Relaxed structures from a DFT study of these cases:
- Ge2H6 adsorbed on amorphous Al2O3 with 7.2 OH per nm²
- the reaction O-H* + Ge2H6 → O-GeH3* + GeH4 on amorphous Al2O3 with 7.2 OH per nm²
- the reaction O-H* + Ge2H6 → O-GeH2(GeH3)* + H2 on amorphous Al2O3 with 7.2 OH per nm²
- the reaction Ge2H6 → Ge2H5* + H* (with the H going to the surface's O) on amorphous Al2O3 with 7.2 OH per nm²

They can include metastable forms and reference structures, such as a clean host or a free molecule. Learned potentials proposed many of the starting structures, and made any amorphous part.

A slab (Al36Ge2H18O61), relaxed in r2SCAN+rVV10 with the first 52 atoms held:
117
Lattice="10.3634 0 0 -0.0736 10.699 0 0 0 30" pbc="T T F"
H 0.559 4.656 6
H 9.607 0.713 6.198
H 5.632 10.403 6.731
O 0.467 5.129 6.828
O 9.748 10.666 6.761
H 9.216 6.821 7.071
O 5.081 10.394 7.52
H 5.85 3.325 7.611
H 1.074 0.032 7.696
O 8.667 6.339 7.703
O 9.895 2.857 7.856
O 7.309 9.059 7.923
O 7.394 1.112 8.008
O 5.21 2.731 8.013
O 2.407 3.369 8.13
Al 9.449 4.684 8.081
Al 1.776 5.05 8.104
O 2.843 6.349 8.106
Al 8.641 10.293 8.097
O 1.708 0.529 8.281
Al 1.059 2.227 8.485
Al 5.694 1.061 8.626
O 7.882 4.029 8.639
O 9.609 8.793 8.656
Al 8.473 2.212 8.85
Al 5.698 9.097 8.78
Al 8.071 7.672 8.858
O 3.776 9.044 9.201
Al 3.864 3.176 9.336
O 0.419 4.942 9.326
O 9.387 0.712 9.424
Al 3.141 7.388 9.432
O 4.031 1.361 9.509
O 6.329 7.542 9.528
Al 2.936 10.63 9.5
O 5.972 10.427 9.972
Al 6.879 4.149 10.114
O 0.801 2.328 10.245
O 5.134 4.168 10.174
Al 10.305 8.272 10.16
O 1.593 7.613 10.329
O 9.011 7.104 10.36
O 7.605 2.534 10.503
O 2.728 4.054 10.619
Al 0.226 0.58 10.739
O 4.096 6.629 10.674
Al 0.954 4.024 10.782
O 1.936 10.629 10.955
O 7.274 5.504 11.122
Al 5.875 6.843 11.183
O 9.971 9.604 11.252
Al 4.009 4.947 11.604
Al 8.891 5.93 11.694
Al 5.92 10.143 11.673
O 10.053 4.542 11.953
Al 8.071 1.803 12.063
Al 1.978 7.265 12.085
O 9.809 1.358 12.214
O 6.343 8.421 12.177
O 7.11 0.444 12.479
O 2.47 5.648 12.57
O 5.227 5.956 12.616
O 4.415 10.506 12.613
O 0.253 7.422 12.661
Al 2.539 10.375 12.681
O 4.521 3.549 12.762
Al 10.06 9.125 12.895
O 2.727 8.523 13.086
O 7.65 3.088 13.183
O 2.323 1.386 13.364
O 8.602 5.914 13.504
O 0.868 10.203 13.529
Al 0.407 1.188 13.731
Al 3.495 2.579 13.821
Al 6.021 3.279 13.772
Al 9.659 4.339 13.804
Al 7.033 8.487 13.84
O 8.784 8.605 13.956
Al 5.151 0.117 14.265
Al 2.251 5.334 14.306
Al 5.118 6.107 14.316
O 0.296 2.9 14.36
Al 9.931 7.023 14.439
O 5.049 1.867 14.485
O 0.533 5.498 14.53
H 1.23 3.236 14.68
O 2.627 3.726 14.793
O 6.47 7.125 14.798
O 6.567 9.962 14.751
O 9.404 0.9 14.94
O 6.041 4.68 14.902
O 3.483 6.542 14.89
Al 2.796 8.284 14.951
Al 7.627 5.614 15.083
O 0.94 8.037 15.167
O 3.843 9.825 15.164
O 8.645 4.132 15.342
Al 7.998 10.64 15.598
Al 9.116 2.495 15.852
O 8.837 6.732 15.935
H 0.822 8.187 16.114
O 7.549 1.554 16.271
H 8.541 7.583 16.321
H 1.257 0.398 16.357
H 5.15 0.611 16.737
H 6.773 1.76 16.795
O 2.798 8.347 16.8
O 8.412 9.414 16.761
Ge 4.028 10.165 17.037
O 10.03 2.48 17.315
H 3.133 7.588 17.281
Ge 2.084 0.638 17.616
H 0.012 3.309 17.645
H 8.882 9.677 17.554
H 2.412 2.108 17.813
H 4.904 9.223 17.867
H 1.362 0.057 18.824

A slab (Al36Ge2H20O61), relaxed in r2SCAN+rVV10 with the first 52 atoms held:
119
Lattice="10.3634 0 0 -0.0736 10.699 0 0 0 30" pbc="T T F"
H 0.559 4.656 6
H 9.607 0.713 6.198
H 5.632 10.403 6.731
O 0.467 5.129 6.828
O 9.748 10.666 6.761
H 9.216 6.821 7.071
O 5.081 10.394 7.52
H 5.85 3.325 7.611
H 1.074 0.032 7.696
O 8.667 6.339 7.703
O 9.895 2.857 7.856
O 7.309 9.059 7.923
O 7.394 1.112 8.008
O 5.21 2.731 8.013
O 2.407 3.369 8.13
Al 9.449 4.684 8.081
Al 1.776 5.05 8.104
O 2.843 6.349 8.106
Al 8.641 10.293 8.097
O 1.708 0.529 8.281
Al 1.059 2.227 8.485
Al 5.694 1.061 8.626
O 7.882 4.029 8.639
O 9.609 8.793 8.656
Al 8.473 2.212 8.85
Al 5.698 9.097 8.78
Al 8.071 7.672 8.858
O 3.776 9.044 9.201
Al 3.864 3.176 9.336
O 0.419 4.942 9.326
O 9.387 0.712 9.424
Al 3.141 7.388 9.432
O 4.031 1.361 9.509
O 6.329 7.542 9.528
Al 2.936 10.63 9.5
O 5.972 10.427 9.972
Al 6.879 4.149 10.114
O 0.801 2.328 10.245
O 5.134 4.168 10.174
Al 10.305 8.272 10.16
O 1.593 7.613 10.329
O 9.011 7.104 10.36
O 7.605 2.534 10.503
O 2.728 4.054 10.619
Al 0.226 0.58 10.739
O 4.096 6.629 10.674
Al 0.954 4.024 10.781
O 1.936 10.629 10.955
O 7.274 5.504 11.122
Al 5.875 6.843 11.183
O 9.971 9.604 11.252
Al 4.009 4.947 11.604
Al 5.895 10.118 11.634
Al 8.893 5.928 11.689
O 10.069 4.561 11.954
Al 8.047 1.809 12.109
Al 1.989 7.286 12.074
O 9.764 1.291 12.247
O 6.384 8.455 12.2
O 4.39 10.546 12.466
O 6.875 0.554 12.594
O 2.482 5.666 12.573
O 5.231 5.985 12.624
O 0.277 7.448 12.659
Al 2.558 10.418 12.661
O 4.477 3.609 12.81
Al 10.1 9.168 12.908
O 2.755 8.535 13.05
O 2.309 1.47 13.191
O 7.601 3.123 13.178
O 8.615 5.94 13.49
O 0.928 10.215 13.553
Al 3.486 2.546 13.797
Al 5.997 3.348 13.79
Al 9.698 4.352 13.817
Al 0.465 1.204 13.858
Al 7.08 8.529 13.882
Al 5.373 0.25 13.994
O 8.83 8.605 13.975
Al 2.255 5.421 14.3
Al 5.124 6.179 14.324
O 0.174 2.9 14.386
Al 9.94 7.054 14.41
O 5.053 1.915 14.485
O 0.551 5.53 14.544
O 2.586 3.741 14.802
O 6.507 7.153 14.797
O 6.6 9.992 14.81
O 9.312 0.847 14.906
H 1.646 3.367 14.898
O 6.009 4.734 14.918
O 3.483 6.601 14.905
Al 2.816 8.389 14.911
O 3.914 9.995 14.856
Al 7.62 5.635 15.051
O 0.964 8.022 15.17
O 8.619 4.184 15.351
Al 8.027 0.022 15.729
Al 9.174 2.529 15.707
O 1.587 1.09 15.781
H 3.921 10.115 15.821
O 8.866 6.718 15.928
H 0.751 8.433 16.018
H 1.787 0.207 16.118
O 7.539 1.702 16.274
H 1.031 1.55 16.479
H 9.366 6.19 16.56
O 2.884 8.832 16.652
H 6.877 2.016 16.891
O 10.222 2.487 17.121
H 2.687 8.204 17.347
Ge 8.561 9.43 17.735
H 10.012 8.899 17.781
H 9.914 2.233 17.992
H 7.7 8.232 18.147
H 7.201 0.991 19.637
Ge 8.51 0.192 19.659
H 9.629 1.246 19.668
H 8.51 10.191 21.015
